Relaxed structures from a DFT study of MoF6 adsorbed on TiN(111), with a full layer of O in the places of the next N

They can include metastable forms and reference structures, such as a clean host or a free molecule. Learned potentials proposed many of the starting structures, and made any amorphous part.

A slab (F6MoN36O24Ti48), relaxed in r2SCAN+rVV10 with the first 48 atoms held:
115
Lattice="10.3475 0 0 -5.1737 8.9612 0 0 0 30" pbc="T T F"
O 1.725 0 5
O 6.898 0 5
O -0.862 1.494 5
O 4.311 1.494 5
O 1.725 2.987 5
O 6.898 2.987 5
O -0.862 4.481 5
O 4.311 4.481 5
O -3.449 5.974 5
O 1.725 5.974 5
O -0.862 7.468 5
O 4.311 7.468 5
Ti 3.449 0 5.95
Ti 8.623 0 5.95
Ti 0.862 1.494 5.95
Ti 6.036 1.494 5.95
Ti -1.725 2.987 5.95
Ti 3.449 2.987 5.95
Ti 0.862 4.481 5.95
Ti 6.036 4.481 5.95
Ti -1.725 5.974 5.95
Ti 3.449 5.974 5.95
Ti -4.311 7.468 5.95
Ti 0.862 7.468 5.95
N 0 0 7.17
N 5.174 0 7.17
N 2.587 1.494 7.17
N 7.761 1.494 7.17
N 0 2.987 7.17
N 5.174 2.987 7.17
N -2.587 4.481 7.17
N 2.587 4.481 7.17
N 0 5.974 7.17
N 5.174 5.974 7.17
N -2.587 7.468 7.17
N 2.587 7.468 7.17
Ti 1.725 0 8.389
Ti 6.898 0 8.389
Ti -0.862 1.494 8.389
Ti 4.311 1.494 8.389
Ti 1.725 2.987 8.389
Ti 6.898 2.987 8.389
Ti -0.862 4.481 8.389
Ti 4.311 4.481 8.389
Ti -3.449 5.974 8.389
Ti 1.725 5.974 8.389
Ti -0.862 7.468 8.389
Ti 4.311 7.468 8.389
N 8.63 0.001 9.612
N 0.861 1.488 9.613
N 6.038 1.496 9.618
N -1.716 2.975 9.598
N 3.459 3.004 9.598
N 0.863 4.484 9.618
N 6.035 4.489 9.613
N -1.727 5.981 9.612
N 3.456 5.978 9.613
N -4.31 7.469 9.602
N 0.847 7.469 9.598
N -1.73 8.957 9.614
Ti 2.611 1.535 10.767
Ti 7.785 1.49 10.831
Ti -0.003 2.966 10.824
Ti 5.17 3.017 10.827
Ti -2.563 4.448 10.769
Ti 2.614 4.492 10.826
Ti -0.016 5.994 10.831
Ti 2.546 7.472 10.769
Ti -0.017 8.949 10.824
Ti 5.202 6.023 10.875
Ti -2.636 7.473 10.871
Ti -5.144 8.921 10.871
N 1.759 0.06 12
N -3.413 5.921 12
N 4.246 7.472 11.999
N -0.859 1.494 12.06
N 4.312 1.506 12.055
N 1.735 2.993 12.055
N 6.908 2.985 12.06
N -0.86 4.474 12.061
N 4.315 4.487 12.061
N 1.718 5.981 12.059
N -0.863 7.471 12.06
N 1.717 8.959 12.06
Ti 0.879 1.435 13.226
Ti 6.054 4.551 13.225
Ti -1.783 6.006 13.228
Ti 3.501 6.024 13.225
Ti -1.781 8.949 13.223
Ti 3.509 8.926 13.231
Ti 6.051 1.504 13.372
Ti -1.723 3.019 13.354
Ti 3.444 2.98 13.362
Ti 0.863 4.498 13.372
Ti 0.889 7.486 13.354
O 5.18 0.01 14.21
O 2.59 1.499 14.225
O 7.757 1.497 14.211
O 0.006 2.997 14.21
O 5.173 2.979 14.212
O -2.587 4.483 14.227
O 2.58 4.477 14.212
O 0.006 5.973 14.211
O 2.59 7.469 14.227
O 5.197 6.021 14.31
O -2.632 7.476 14.311
O -5.146 8.922 14.306
Ti -4.305 7.466 15.116
F -3.612 6.264 16.629
F 4.642 7.513 16.651
F -3.649 8.702 16.652
Mo -4.316 7.482 18.098
F 5.054 6.121 18.801
F -2.649 7.65 18.801
F -5.025 8.708 19.282

A slab (F6MoN36O24Ti48), relaxed in r2SCAN+rVV10 with the first 48 atoms held:
115
Lattice="10.3475 0 0 -5.1737 8.9612 0 0 0 30" pbc="T T F"
O 1.725 0 5
O 6.898 0 5
O -0.862 1.494 5
O 4.311 1.494 5
O 1.725 2.987 5
O 6.898 2.987 5
O -0.862 4.481 5
O 4.311 4.481 5
O -3.449 5.974 5
O 1.725 5.974 5
O -0.862 7.468 5
O 4.311 7.468 5
Ti 3.449 0 5.95
Ti 8.623 0 5.95
Ti 0.862 1.494 5.95
Ti 6.036 1.494 5.95
Ti -1.725 2.987 5.95
Ti 3.449 2.987 5.95
Ti 0.862 4.481 5.95
Ti 6.036 4.481 5.95
Ti -1.725 5.974 5.95
Ti 3.449 5.974 5.95
Ti -4.311 7.468 5.95
Ti 0.862 7.468 5.95
N 0 0 7.17
N 5.174 0 7.17
N 2.587 1.494 7.17
N 7.761 1.494 7.17
N 0 2.987 7.17
N 5.174 2.987 7.17
N -2.587 4.481 7.17
N 2.587 4.481 7.17
N 0 5.974 7.17
N 5.174 5.974 7.17
N -2.587 7.468 7.17
N 2.587 7.468 7.17
Ti 1.725 0 8.389
Ti 6.898 0 8.389
Ti -0.862 1.494 8.389
Ti 4.311 1.494 8.389
Ti 1.725 2.987 8.389
Ti 6.898 2.987 8.389
Ti -0.862 4.481 8.389
Ti 4.311 4.481 8.389
Ti -3.449 5.974 8.389
Ti 1.725 5.974 8.389
Ti -0.862 7.468 8.389
Ti 4.311 7.468 8.389
N 8.638 0.003 9.614
N 0.856 1.489 9.621
N 6.042 1.493 9.611
N -1.712 2.964 9.603
N 3.456 3.008 9.603
N 0.877 4.501 9.607
N 6.039 4.477 9.602
N -1.727 5.979 9.611
N 3.453 5.981 9.606
N 0.861 7.47 9.6
N 6.026 7.483 9.611
N -1.752 8.96 9.602
Ti 2.596 1.535 10.775
Ti 0.026 3.024 10.78
Ti 5.183 2.997 10.82
Ti 7.782 4.429 10.775
Ti 2.616 4.519 10.827
Ti 0.002 6.003 10.822
Ti 5.236 5.986 10.825
Ti 2.57 7.528 10.824
Ti -0.058 8.946 10.773
Ti 7.806 1.464 10.874
Ti -2.645 7.485 10.864
Ti 5.148 8.918 10.938
N 4.279 7.4 11.929
N 6.809 0.011 11.987
N 1.734 0.051 12.03
N -0.821 1.536 12.033
N 4.296 1.512 12.037
N 6.917 2.985 12.047
N -0.84 4.478 12.048
N -3.4 5.914 11.997
N -0.868 7.48 12.038
N 1.725 2.99 12.051
N 4.32 4.506 12.06
N 1.744 6.003 12.065
Ti 3.429 0.014 13.223
Ti 0.829 1.439 13.232
Ti 6.086 1.463 13.241
Ti 6.075 4.53 13.238
Ti -1.762 5.99 13.216
Ti 3.541 6.156 13.219
Ti 8.632 2.941 13.286
Ti 0.942 7.542 13.295
Ti 3.468 3.006 13.424
Ti 0.861 4.511 13.413
O 5.185 0.008 14.191
O 2.607 1.517 14.193
O 0.019 3.01 14.206
O 5.165 2.993 14.186
O -2.579 4.498 14.202
O 2.59 4.49 14.197
O 0.016 5.986 14.183
O 7.725 1.51 14.281
O 5.206 5.965 14.316
O -2.544 7.473 14.323
O 2.598 7.544 14.256
O 0.111 0.114 14.648
Ti -4.205 7.393 15.113
Ti 8.351 0.096 15.45
F 4.303 7.494 16.289
F 9.175 1.665 16.445
F 1.561 1.516 16.728
F 1.947 8.861 16.667
Mo 0.23 0.246 16.768
F -3.612 7.6 16.943
F 9.895 0.003 18.458

A slab (F6MoN36O24Ti48), relaxed in rev-vdW-DF2 with the first 48 atoms held:
115
Lattice="10.362 0 0 -5.181 8.9737 0 0 0 30.042" pbc="T T F"
O 1.727 0 5.007
O 6.908 0 5.007
O -0.863 1.496 5.007
O 4.317 1.496 5.007
O 1.727 2.991 5.007
O 6.908 2.991 5.007
O -0.863 4.487 5.007
O 4.317 4.487 5.007
O -3.454 5.982 5.007
O 1.727 5.982 5.007
O -0.863 7.479 5.007
O 4.317 7.479 5.007
Ti 3.454 0 5.958
Ti 8.635 0 5.958
Ti 0.863 1.496 5.958
Ti 6.045 1.496 5.958
Ti -1.727 2.991 5.958
Ti 3.454 2.991 5.958
Ti 0.863 4.487 5.958
Ti 6.045 4.487 5.958
Ti -1.727 5.982 5.958
Ti 3.454 5.982 5.958
Ti -4.317 7.479 5.958
Ti 0.863 7.479 5.958
N 0 0 7.18
N 5.181 0 7.18
N 2.591 1.496 7.18
N 7.772 1.496 7.18
N 0 2.991 7.18
N 5.181 2.991 7.18
N -2.591 4.487 7.18
N 2.591 4.487 7.18
N 0 5.982 7.18
N 5.181 5.982 7.18
N -2.591 7.479 7.18
N 2.591 7.479 7.18
Ti 1.727 0 8.401
Ti 6.908 0 8.401
Ti -0.863 1.496 8.401
Ti 4.317 1.496 8.401
Ti 1.727 2.991 8.401
Ti 6.908 2.991 8.401
Ti -0.863 4.487 8.401
Ti 4.317 4.487 8.401
Ti -3.454 5.982 8.401
Ti 1.727 5.982 8.401
Ti -0.863 7.479 8.401
Ti 4.317 7.479 8.401
N 3.463 0.005 9.624
N 8.629 0.008 9.623
N 0.847 1.497 9.613
N 6.047 1.498 9.617
N 3.464 2.991 9.623
N 8.627 2.987 9.625
N 0.865 4.489 9.627
N 6.043 4.48 9.625
N -1.717 6.001 9.614
N 3.463 5.969 9.615
N -4.317 7.481 9.627
N 0.863 7.487 9.624
Ti 10.342 0.013 10.838
Ti 2.553 1.501 10.78
Ti -0.02 2.987 10.836
Ti -2.568 4.527 10.781
Ti 2.607 4.475 10.834
Ti 0.006 6.007 10.837
Ti 5.188 5.968 10.835
Ti 2.612 7.448 10.782
Ti -2.573 7.498 10.832
Ti 5.207 0.043 10.883
Ti 7.731 1.502 10.885
Ti 5.209 2.958 10.88
N 4.249 1.5 12.011
N 6.941 3.048 12.02
N 1.761 8.923 12.02
N 1.72 0.005 12.067
N -0.864 1.499 12.072
N 1.72 2.992 12.067
N -0.861 4.497 12.067
N 4.323 4.483 12.075
N -3.446 5.988 12.067
N 1.734 5.981 12.07
N -0.857 7.489 12.076
N 4.322 7.474 12.07
Ti 8.574 0.04 13.258
Ti 3.529 0.059 13.274
Ti 0.884 1.511 13.332
Ti 3.534 2.95 13.276
Ti 8.575 2.97 13.254
Ti 6.053 4.397 13.28
Ti -1.734 5.976 13.342
Ti 3.452 6.01 13.337
Ti 0.872 7.585 13.283
Ti 0.875 4.501 13.406
Ti -4.316 7.489 13.407
O 2.596 1.498 14.244
O 0.011 3.005 14.231
O -2.589 4.494 14.24
O 2.583 4.487 14.231
O 0.004 5.979 14.23
O 5.189 5.991 14.229
O -2.6 7.48 14.23
O 2.589 7.479 14.241
O -5.171 8.968 14.233
O 5.183 0.035 14.305
O 5.183 2.963 14.305
O 7.781 1.5 14.352
Ti 6.113 1.502 15.286
F 6.755 3.005 16.511
F 1.57 8.969 16.511
F 4.64 1.501 16.727
Mo 6.337 1.5 17.817
F 8.095 1.498 18.29
F 5.598 0.18 18.881
F 5.598 2.821 18.88

A slab (F6MoN36O24Ti48), relaxed in vdW-DF2 with the first 48 atoms held:
115
Lattice="10.6041 0 0 -5.3021 9.1834 0 0 0 30.744" pbc="T T F"
O 1.768 0 5.124
O 7.069 0 5.124
O -0.883 1.531 5.124
O 4.418 1.531 5.124
O 1.768 3.061 5.124
O 7.069 3.061 5.124
O -0.883 4.592 5.124
O 4.418 4.592 5.124
O -3.535 6.122 5.124
O 1.768 6.122 5.124
O -0.883 7.653 5.124
O 4.418 7.653 5.124
Ti 3.534 0 6.098
Ti 8.837 0 6.098
Ti 0.883 1.531 6.098
Ti 6.186 1.531 6.098
Ti -1.768 3.061 6.098
Ti 3.534 3.061 6.098
Ti 0.883 4.592 6.098
Ti 6.186 4.592 6.098
Ti -1.768 6.122 6.098
Ti 3.534 6.122 6.098
Ti -4.418 7.653 6.098
Ti 0.883 7.653 6.098
N 0 0 7.348
N 5.302 0 7.348
N 2.651 1.531 7.348
N 7.953 1.531 7.348
N 0 3.061 7.348
N 5.302 3.061 7.348
N -2.651 4.592 7.348
N 2.651 4.592 7.348
N 0 6.122 7.348
N 5.302 6.122 7.348
N -2.651 7.653 7.348
N 2.651 7.653 7.348
Ti 1.768 0 8.597
Ti 7.069 0 8.597
Ti -0.883 1.531 8.597
Ti 4.418 1.531 8.597
Ti 1.768 3.061 8.597
Ti 7.069 3.061 8.597
Ti -0.883 4.592 8.597
Ti 4.418 4.592 8.597
Ti -3.535 6.122 8.597
Ti 1.768 6.122 8.597
Ti -0.883 7.653 8.597
Ti 4.418 7.653 8.597
N 3.542 0.005 9.848
N 8.831 0.007 9.848
N 0.865 1.532 9.841
N 6.186 1.532 9.838
N 3.543 3.06 9.848
N 8.83 3.057 9.848
N 6.185 4.584 9.849
N -1.756 6.143 9.84
N 3.545 6.107 9.841
N 0.884 7.662 9.848
N 0.885 4.594 9.854
N -4.418 7.655 9.854
Ti 2.607 1.535 11.021
Ti -2.625 4.637 11.019
Ti 2.676 7.617 11.021
Ti 10.578 0.007 11.092
Ti 5.333 0.054 11.149
Ti 7.898 1.537 11.148
Ti 5.335 3.016 11.147
Ti -0.028 3.062 11.089
Ti 2.67 4.573 11.092
Ti 5.316 6.099 11.089
Ti 0.011 6.153 11.091
Ti -2.631 7.678 11.091
N 1.756 0.007 12.343
N 4.337 1.534 12.284
N 1.756 3.057 12.343
N 7.112 3.135 12.285
N -0.884 4.608 12.339
N -3.521 6.13 12.339
N 1.779 6.116 12.343
N 4.421 7.641 12.343
N 1.811 9.115 12.284
N 9.709 1.533 12.352
N 4.426 4.583 12.352
N -0.874 7.669 12.353
Ti 3.633 0.062 13.583
Ti 8.745 0.067 13.586
Ti 3.639 3.015 13.586
Ti 8.748 3.017 13.578
Ti 6.192 4.493 13.578
Ti 0.888 7.77 13.583
Ti 0.929 1.549 13.654
Ti -1.783 6.096 13.659
Ti 3.528 6.172 13.654
Ti 0.898 4.603 13.769
Ti -4.416 7.671 13.769
O 2.652 1.533 14.55
O 0.012 3.078 14.534
O -2.647 4.599 14.549
O 2.642 4.597 14.536
O 0.004 6.11 14.535
O 5.31 6.141 14.533
O -2.664 7.651 14.535
O 2.652 7.655 14.55
O -5.293 9.178 14.537
O 5.317 0.026 14.638
O 7.931 1.536 14.64
O 5.318 3.044 14.639
Ti 6.191 1.539 15.661
F 6.998 0.13 16.937
F 4.569 1.532 16.94
F 7 2.945 16.935
Mo 6.194 1.539 18.25
F 5.378 0.124 19.169
F 7.835 1.539 19.153
F 5.373 2.955 19.161
